Relaxed structures from a DFT study of As on In's site at the antiphase boundary on (110) in InAs (F-43m)

They can include metastable forms and reference structures, such as a clean host or a free molecule. Learned potentials proposed many of the starting structures, and made any amorphous part.

A guest at one site (As65In63), relaxed in r2SCAN:
128
Lattice="8.6396 -6.1091 0 8.6396 6.1091 0 0 0 34.6394" pbc="T T T"
As 4.327 -1.275 1.02
As 8.639 -1.29 1
As 12.95 -1.275 1.02
As 8.639 4.836 1.035
In 6.478 -2.819 1.087
In 10.799 -2.819 1.087
In 6.479 3.312 1.071
In 10.798 3.312 1.071
In 8.639 0.274 3.12
As 6.504 -4.383 3.232
As 10.773 -4.383 3.232
In 4.339 0.26 3.177
In 12.938 0.261 3.177
As 6.488 1.799 3.242
As 10.789 1.799 3.242
In 8.639 -5.99 3.29
In 6.518 -2.789 5.339
In 10.759 -2.788 5.338
As 4.315 -1.314 5.301
As 12.962 -1.314 5.3
As 8.638 -1.228 5.293
In 6.606 3.42 5.353
In 10.67 3.42 5.354
As 8.638 5.05 5.642
In 4.305 0.095 7.526
In 12.973 0.094 7.526
As 6.448 1.71 7.459
As 10.83 1.71 7.459
As 6.535 -4.402 7.583
As 10.744 -4.401 7.583
In 8.639 0.144 7.555
As 8.64 -5.229 8.609
In 8.642 4.444 9.536
In 8.641 -1.666 9.649
As 6.5 2.864 9.62
As 10.783 2.863 9.62
As 6.41 -3.178 9.719
As 10.872 -3.179 9.719
In 4.255 -1.622 9.664
In 13.028 -1.622 9.664
In 6.5 1.249 11.808
In 10.784 1.249 11.809
In 2.148 1.261 11.838
In 15.137 1.261 11.838
As 4.317 -0.25 11.913
As 8.642 -0.288 11.91
As 12.968 -0.25 11.913
As 8.642 5.811 11.868
As 6.487 -3.309 13.999
As 10.797 -3.309 13.999
As 6.478 2.793 13.972
As 10.806 2.793 13.972
In 8.642 4.315 14.046
In 4.325 -1.784 14.062
In 8.642 -1.781 14.085
In 12.959 -1.784 14.062
In 6.477 1.265 16.144
In 10.807 1.265 16.144
As 4.321 -0.268 16.221
As 8.642 -0.255 16.231
As 12.963 -0.268 16.221
In 2.161 1.259 16.156
In 15.123 1.258 16.156
As 8.642 5.837 16.206
As 6.484 -3.328 18.319
As 10.8 -3.328 18.319
As 6.48 2.782 18.312
As 10.804 2.782 18.312
In 4.324 -1.8 18.385
In 8.642 -1.799 18.388
In 12.96 -1.8 18.385
In 8.642 4.308 18.376
In 2.161 1.243 20.468
In 6.482 1.246 20.463
In 10.802 1.246 20.463
In 15.122 1.243 20.468
As 8.642 5.824 20.549
As 4.322 -0.282 20.555
As 8.642 -0.28 20.557
As 12.961 -0.282 20.555
As 6.483 -3.363 22.631
As 10.801 -3.363 22.631
As 6.482 2.748 22.627
As 10.802 2.748 22.627
In 4.323 -1.843 22.711
In 8.642 -1.843 22.712
In 12.961 -1.843 22.711
In 8.642 4.266 22.709
As 4.322 -0.204 24.848
As 8.641 -0.204 24.848
As 12.961 -0.204 24.848
As 8.641 5.905 24.848
In 2.162 1.375 24.896
In 6.481 1.376 24.892
In 10.801 1.376 24.892
In 15.121 1.375 24.896
In 6.479 -2.922 26.982
In 10.799 -2.922 26.982
As 4.32 -1.342 27.024
As 8.639 -1.343 27.023
As 12.959 -1.342 27.024
In 6.479 3.189 26.979
In 10.799 3.189 26.979
As 8.639 4.767 27.025
In 8.639 -5.815 29.17
As 6.479 -4.295 29.243
As 10.798 -4.295 29.243
In 4.32 0.297 29.165
In 8.639 0.296 29.163
In 12.957 0.297 29.165
As 6.48 1.816 29.24
As 10.797 1.816 29.24
As 4.319 -1.266 31.317
As 8.639 -1.267 31.315
As 12.958 -1.266 31.317
As 8.639 4.849 31.33
In 6.478 -2.793 31.408
In 10.799 -2.793 31.408
In 6.481 3.32 31.404
In 10.797 3.32 31.405
In 8.639 -5.853 33.512
In 4.324 0.249 33.492
In 12.954 0.249 33.492
In 8.639 0.255 33.485
As 6.478 1.783 33.549
As 10.799 1.783 33.549
As 6.475 -4.331 33.554
As 10.803 -4.331 33.554

A guest at one site (As65In63), relaxed in r2SCAN:
128
Lattice="8.6396 -6.1091 0 8.6396 6.1091 0 0 0 34.6394" pbc="T T T"
As 4.322 -1.239 1.021
As 8.64 -1.23 1.027
As 12.959 -1.239 1.021
In 6.485 -2.762 1.095
In 10.796 -2.762 1.095
In 6.485 3.348 1.097
In 10.795 3.348 1.097
As 8.64 4.884 1.071
In 8.64 -5.799 3.233
In 4.33 0.303 3.162
In 8.64 0.272 3.199
In 12.95 0.303 3.162
As 6.474 -4.289 3.263
As 10.807 -4.289 3.263
As 6.494 1.826 3.268
As 10.786 1.826 3.268
As 8.64 -1.266 5.347
As 4.338 -1.205 5.322
As 12.942 -1.205 5.322
In 6.46 -2.77 5.443
In 10.82 -2.77 5.443
In 6.443 3.377 5.431
In 10.837 3.377 5.431
As 8.64 4.873 5.409
As 8.64 -5.809 7.425
As 6.534 1.736 7.53
As 10.747 1.736 7.53
As 6.325 -4.426 7.566
As 10.955 -4.426 7.567
In 4.437 0.127 7.601
In 8.64 0.126 7.595
In 12.843 0.127 7.601
In 8.64 4.54 9.465
In 8.64 -1.724 9.647
As 6.462 -3.277 9.713
As 10.819 -3.277 9.713
In 4.336 -1.682 9.662
In 12.944 -1.682 9.662
As 6.509 2.912 9.673
As 10.772 2.912 9.673
In 2.168 1.205 11.842
In 6.498 1.234 11.805
In 10.782 1.235 11.805
In 15.112 1.205 11.842
As 8.64 5.808 11.815
As 4.337 -0.293 11.916
As 8.64 -0.313 11.894
As 12.943 -0.293 11.916
As 6.485 -3.341 13.988
As 10.796 -3.341 13.988
As 6.478 2.774 13.972
As 10.802 2.774 13.972
In 8.64 4.295 13.996
In 4.327 -1.812 14.068
In 8.64 -1.807 14.066
In 12.953 -1.812 14.068
In 6.482 1.249 16.144
In 10.799 1.249 16.144
As 4.323 -0.282 16.22
As 8.64 -0.28 16.219
As 12.958 -0.282 16.22
In 2.158 1.24 16.15
In 15.123 1.24 16.15
As 8.64 5.815 16.172
As 6.483 -3.341 18.315
As 10.798 -3.341 18.315
As 6.479 2.774 18.311
As 10.801 2.774 18.311
In 4.324 -1.81 18.385
In 8.64 -1.809 18.385
In 12.956 -1.81 18.385
In 8.64 4.302 18.355
In 2.159 1.239 20.468
In 6.481 1.244 20.465
In 10.799 1.244 20.465
In 15.121 1.239 20.468
As 8.64 5.819 20.537
As 4.322 -0.285 20.554
As 8.64 -0.284 20.554
As 12.958 -0.285 20.554
As 6.481 -3.36 22.631
As 10.799 -3.36 22.631
As 6.48 2.752 22.629
As 10.8 2.752 22.629
In 4.322 -1.839 22.713
In 8.64 -1.839 22.713
In 12.958 -1.839 22.713
In 8.64 4.273 22.706
As 4.321 -0.193 24.851
As 8.64 -0.193 24.851
As 12.959 -0.193 24.851
In 2.16 1.386 24.899
In 6.481 1.388 24.897
In 10.8 1.388 24.897
In 15.12 1.386 24.899
As 8.64 5.915 24.851
In 6.481 -2.905 26.985
In 10.8 -2.905 26.985
As 4.321 -1.324 27.031
As 8.64 -1.324 27.032
As 12.959 -1.324 27.031
In 6.48 3.205 26.984
In 10.8 3.205 26.984
As 8.64 4.785 27.033
In 8.64 -5.791 29.177
In 4.322 0.321 29.168
In 8.64 0.321 29.169
In 12.959 0.321 29.168
As 6.48 -4.27 29.253
As 10.8 -4.27 29.253
As 6.481 1.843 29.253
As 10.799 1.843 29.253
As 4.323 -1.233 31.328
As 8.64 -1.233 31.329
As 12.958 -1.233 31.328
As 8.64 4.88 31.346
In 6.482 -2.762 31.416
In 10.799 -2.762 31.416
In 6.481 3.352 31.416
In 10.8 3.352 31.416
In 8.64 -5.819 33.525
In 4.322 0.291 33.497
In 8.64 0.294 33.498
In 12.958 0.291 33.497
As 6.48 -4.291 33.571
As 10.801 -4.291 33.571
As 6.481 1.823 33.57
As 10.799 1.823 33.57

A guest at one site (As65In63), relaxed in r2SCAN:
128
Lattice="8.6396 -6.1091 0 8.6396 6.1091 0 0 0 34.6394" pbc="T T T"
In 10.8 -2.693 0.968
As 4.311 -1.179 1.019
As 8.627 -1.198 0.962
As 12.974 -1.198 0.962
As 8.65 4.93 1.019
In 6.465 -2.723 1.072
In 6.496 3.386 1.072
In 10.8 3.392 1.064
In 8.659 0.331 3.105
In 12.942 0.331 3.105
In 8.646 -5.761 3.183
As 6.469 -4.262 3.233
As 10.8 -4.175 3.153
In 4.315 0.348 3.183
As 6.492 1.847 3.233
As 10.8 1.868 3.229
As 8.726 -1.236 5.232
As 12.874 -1.236 5.233
As 10.8 -2.753 5.311
As 4.337 -1.188 5.335
As 8.624 4.921 5.335
In 6.501 -2.742 5.413
In 6.459 3.367 5.413
In 10.8 3.4 5.408
As 6.475 -4.44 7.52
As 6.486 1.669 7.52
As 10.8 1.719 7.524
In 8.692 -5.96 7.634
In 4.269 0.149 7.634
In 8.681 0.087 7.57
In 12.919 0.087 7.57
As 10.8 -4.336 7.663
As 6.48 -3.301 9.704
In 4.329 -1.712 9.672
In 8.656 -1.734 9.677
In 12.945 -1.734 9.677
As 6.481 2.808 9.704
As 10.8 2.829 9.716
In 8.631 4.397 9.672
As 10.8 -3.309 9.87
In 10.8 1.172 11.843
As 4.32 -0.354 11.947
As 8.629 -0.332 11.925
As 12.971 -0.332 11.925
In 6.466 1.178 11.851
In 15.134 1.178 11.851
As 8.641 5.755 11.947
In 2.16 1.159 11.956
As 6.487 -3.373 14.006
As 6.473 2.736 14.006
As 10.8 2.733 14
As 10.8 -3.357 14.068
In 4.325 -1.857 14.102
In 8.637 -1.837 14.092
In 12.963 -1.837 14.092
In 8.636 4.252 14.102
As 4.318 -0.312 16.246
As 8.637 -0.302 16.24
As 12.964 -0.302 16.24
In 2.161 1.219 16.211
In 6.473 1.218 16.173
In 10.8 1.219 16.169
In 15.127 1.218 16.173
As 8.643 5.797 16.246
As 6.483 -3.354 18.33
As 6.478 2.755 18.33
As 10.8 2.754 18.329
As 10.8 -3.347 18.355
In 4.321 -1.831 18.407
In 8.639 -1.824 18.402
In 12.962 -1.824 18.402
In 8.639 4.278 18.407
In 2.161 1.229 20.492
In 6.478 1.231 20.479
In 10.8 1.231 20.478
In 15.122 1.231 20.479
As 4.321 -0.295 20.568
As 8.639 -0.29 20.564
As 12.961 -0.29 20.564
As 8.64 5.814 20.568
As 6.482 -3.358 22.632
As 10.8 -3.356 22.638
As 6.479 2.751 22.632
As 10.8 2.752 22.631
In 4.322 -1.843 22.722
In 8.64 -1.84 22.718
In 12.96 -1.84 22.718
In 8.639 4.266 22.722
As 4.321 -0.187 24.849
As 8.64 -0.183 24.843
As 12.961 -0.183 24.843
As 8.64 5.922 24.849
In 2.161 1.389 24.896
In 6.479 1.392 24.895
In 10.8 1.393 24.895
In 15.122 1.392 24.895
In 6.483 -2.89 26.971
In 10.8 -2.887 26.962
As 4.322 -1.315 27.027
As 8.641 -1.31 27.021
As 12.96 -1.31 27.021
In 6.478 3.219 26.971
In 10.8 3.219 26.972
As 8.639 4.794 27.027
In 8.641 0.348 29.142
In 12.96 0.348 29.142
In 8.64 -5.768 29.151
As 10.8 -4.253 29.221
As 6.483 -4.248 29.238
In 4.322 0.341 29.151
As 6.479 1.861 29.238
As 10.8 1.865 29.241
As 4.324 -1.205 31.314
As 8.642 -1.203 31.296
As 12.959 -1.203 31.296
As 8.638 4.905 31.314
In 6.484 -2.727 31.387
In 10.8 -2.729 31.362
In 6.478 3.382 31.387
In 10.8 3.383 31.395
In 8.636 0.337 33.449
In 12.965 0.337 33.449
In 8.633 -5.784 33.477
As 10.8 -4.269 33.499
As 6.48 -4.246 33.544
In 4.328 0.326 33.477
As 6.481 1.863 33.544
As 10.8 1.856 33.546

A guest at one site (As65In63), relaxed in r2SCAN:
128
Lattice="8.6396 -6.1091 0 8.6396 6.1091 0 0 0 34.6394" pbc="T T T"
As 4.323 -1.243 1.008
As 8.641 -1.248 1.01
As 12.958 -1.243 1.008
As 8.641 4.849 1.015
In 6.483 -2.777 1.087
In 10.799 -2.777 1.087
In 6.475 3.334 1.073
In 10.807 3.334 1.073
As 8.641 -5.803 3.145
In 4.329 0.29 3.155
In 8.641 0.292 3.153
In 12.953 0.29 3.155
As 6.488 1.817 3.241
As 10.794 1.817 3.241
As 6.468 -4.293 3.265
As 10.814 -4.293 3.265
As 4.32 -1.207 5.321
As 8.641 -1.213 5.315
As 12.961 -1.207 5.321
As 8.641 4.938 5.266
In 6.478 -2.724 5.41
In 10.804 -2.724 5.41
In 6.482 3.39 5.378
In 10.8 3.39 5.378
As 6.477 -4.368 7.539
As 10.805 -4.368 7.539
As 6.488 1.744 7.522
As 10.794 1.744 7.522
In 8.641 -5.938 7.564
In 4.327 0.166 7.582
In 8.641 0.158 7.576
In 12.955 0.166 7.582
In 8.64 4.443 9.64
As 6.482 -3.235 9.714
As 10.798 -3.235 9.714
In 4.322 -1.658 9.661
In 8.64 -1.656 9.663
In 12.958 -1.658 9.662
As 6.479 2.871 9.702
As 10.801 2.871 9.702
In 2.159 1.222 11.842
In 6.479 1.225 11.839
In 10.801 1.225 11.839
In 15.121 1.222 11.842
As 4.32 -0.294 11.926
As 8.64 -0.292 11.927
As 12.96 -0.294 11.926
As 8.64 5.81 11.909
As 6.481 -3.333 13.997
As 10.799 -3.333 13.997
As 6.48 2.778 13.995
As 10.8 2.778 13.995
In 4.321 -1.808 14.084
In 8.64 -1.807 14.084
In 12.959 -1.808 14.084
In 8.64 4.304 14.075
As 4.321 -0.278 16.234
As 8.64 -0.278 16.234
As 12.959 -0.278 16.234
In 2.16 1.248 16.163
In 6.48 1.249 16.161
In 10.8 1.249 16.161
In 15.12 1.248 16.163
As 8.64 5.83 16.229
As 6.48 -3.335 18.326
As 10.8 -3.335 18.326
As 6.48 2.774 18.325
As 10.8 2.774 18.325
In 4.32 -1.808 18.396
In 8.64 -1.808 18.396
In 12.96 -1.808 18.396
In 8.64 4.301 18.393
In 2.16 1.241 20.475
In 6.48 1.241 20.474
In 10.8 1.241 20.474
In 15.12 1.241 20.475
As 4.32 -0.284 20.563
As 8.64 -0.284 20.563
As 12.96 -0.284 20.563
As 8.64 5.824 20.561
As 6.48 -3.36 22.636
As 10.8 -3.36 22.636
As 6.48 2.749 22.634
As 10.8 2.749 22.634
In 4.32 -1.842 22.718
In 8.64 -1.842 22.718
In 12.96 -1.842 22.718
In 8.64 4.268 22.717
As 4.32 -0.197 24.851
As 8.64 -0.197 24.852
As 12.96 -0.197 24.851
In 2.161 1.382 24.9
In 6.48 1.381 24.898
In 10.8 1.381 24.898
In 15.119 1.382 24.9
As 8.64 5.913 24.85
In 6.481 -2.911 26.984
In 10.801 -2.911 26.984
As 4.321 -1.331 27.028
As 8.641 -1.333 27.028
As 12.961 -1.331 27.028
In 6.481 3.199 26.981
In 10.8 3.199 26.981
As 8.641 4.778 27.027
In 8.641 -5.797 29.164
As 6.481 -4.278 29.249
As 10.801 -4.278 29.248
In 4.321 0.314 29.163
In 8.641 0.312 29.162
In 12.96 0.314 29.163
As 6.482 1.831 29.244
As 10.799 1.831 29.244
As 4.32 -1.247 31.315
As 8.641 -1.243 31.319
As 12.962 -1.247 31.315
As 8.641 4.869 31.324
In 6.482 -2.769 31.409
In 10.8 -2.769 31.409
In 6.484 3.34 31.403
In 10.798 3.34 31.403
In 8.641 -5.827 33.497
In 4.32 0.28 33.479
In 8.641 0.282 33.485
In 12.962 0.28 33.479
As 6.479 1.805 33.55
As 10.803 1.805 33.549
As 6.48 -4.301 33.56
As 10.801 -4.301 33.56

A guest at one site (As65In63), relaxed in r2SCAN:
128
Lattice="8.6396 -6.1091 0 8.6396 6.1091 0 0 0 34.6394" pbc="T T T"
As 4.323 -1.233 1.009
As 8.656 -1.241 0.987
As 12.944 -1.241 0.987
As 8.638 4.876 1.009
In 6.485 -2.766 1.078
As 10.8 -2.764 1.069
In 6.476 3.343 1.078
In 10.8 3.352 1.078
In 8.641 -5.817 3.163
As 6.477 -4.297 3.24
In 4.32 0.292 3.163
In 8.649 0.285 3.152
In 12.951 0.286 3.152
As 6.484 1.812 3.24
As 10.8 1.82 3.24
As 10.8 -4.295 3.259
As 4.323 -1.224 5.32
As 8.638 -1.224 5.312
As 12.963 -1.224 5.312
As 8.638 4.885 5.32
In 6.478 -2.745 5.402
In 10.8 -2.737 5.406
In 6.483 3.364 5.402
In 10.8 3.372 5.402
As 6.483 -4.39 7.535
As 10.8 -4.382 7.537
As 6.478 1.719 7.535
As 10.8 1.721 7.531
In 8.646 -5.964 7.582
In 4.316 0.145 7.582
In 8.64 0.142 7.578
In 12.96 0.143 7.578
As 6.48 -3.253 9.709
As 10.8 -3.255 9.72
In 4.319 -1.675 9.662
In 8.643 -1.677 9.662
In 12.958 -1.677 9.662
As 6.481 2.857 9.709
As 10.8 2.854 9.709
In 8.642 4.434 9.662
In 2.161 1.21 11.849
In 6.479 1.211 11.842
In 10.8 1.209 11.842
In 15.121 1.211 11.842
As 4.321 -0.308 11.927
As 8.639 -0.307 11.925
As 12.961 -0.307 11.925
As 8.64 5.801 11.927
As 6.481 -3.342 13.998
As 10.8 -3.341 14.002
As 6.48 2.767 13.998
As 10.8 2.767 13.997
In 4.321 -1.818 14.086
In 8.64 -1.816 14.084
In 12.96 -1.816 14.084
In 8.64 4.292 14.086
As 4.32 -0.285 16.235
As 8.64 -0.284 16.233
As 12.96 -0.284 16.233
In 2.161 1.242 16.166
In 6.48 1.242 16.163
In 10.8 1.242 16.162
In 15.121 1.242 16.163
As 8.641 5.824 16.235
As 6.481 -3.337 18.325
As 10.8 -3.337 18.327
As 6.48 2.772 18.325
As 10.8 2.772 18.325
In 4.321 -1.811 18.397
In 8.64 -1.81 18.396
In 12.96 -1.81 18.396
In 8.64 4.298 18.397
In 2.161 1.242 20.475
In 6.48 1.242 20.474
In 10.8 1.242 20.474
In 15.12 1.242 20.474
As 4.32 -0.283 20.562
As 8.64 -0.282 20.561
As 12.96 -0.282 20.561
As 8.64 5.826 20.562
As 6.481 -3.354 22.632
As 10.8 -3.354 22.632
As 6.48 2.755 22.632
As 10.8 2.755 22.632
In 4.321 -1.836 22.717
In 8.641 -1.836 22.716
In 12.96 -1.836 22.716
In 8.64 4.273 22.717
As 4.321 -0.188 24.849
As 8.641 -0.187 24.848
As 12.96 -0.187 24.848
As 8.64 5.922 24.849
In 2.161 1.39 24.897
In 6.481 1.39 24.896
In 10.8 1.391 24.897
In 15.12 1.39 24.896
In 6.48 -2.897 26.976
In 10.8 -2.898 26.977
As 4.321 -1.318 27.028
As 8.64 -1.319 27.025
As 12.96 -1.319 27.025
In 6.481 3.212 26.976
In 10.8 3.214 26.977
As 8.64 4.791 27.028
In 8.64 -5.779 29.16
As 6.481 -4.26 29.242
As 10.8 -4.263 29.244
In 4.321 0.33 29.16
In 8.64 0.333 29.152
In 12.96 0.333 29.152
As 6.48 1.849 29.242
As 10.8 1.85 29.243
As 4.317 -1.22 31.319
As 8.637 -1.224 31.305
As 12.964 -1.224 31.305
As 8.644 4.889 31.319
In 6.476 -2.748 31.4
In 10.8 -2.74 31.395
In 6.485 3.362 31.4
In 10.8 3.36 31.402
In 8.637 -5.805 33.493
As 6.478 -4.281 33.549
In 4.324 0.304 33.493
In 8.644 0.301 33.469
In 12.957 0.301 33.469
As 6.483 1.828 33.549
As 10.8 -4.262 33.56
As 10.8 1.828 33.552
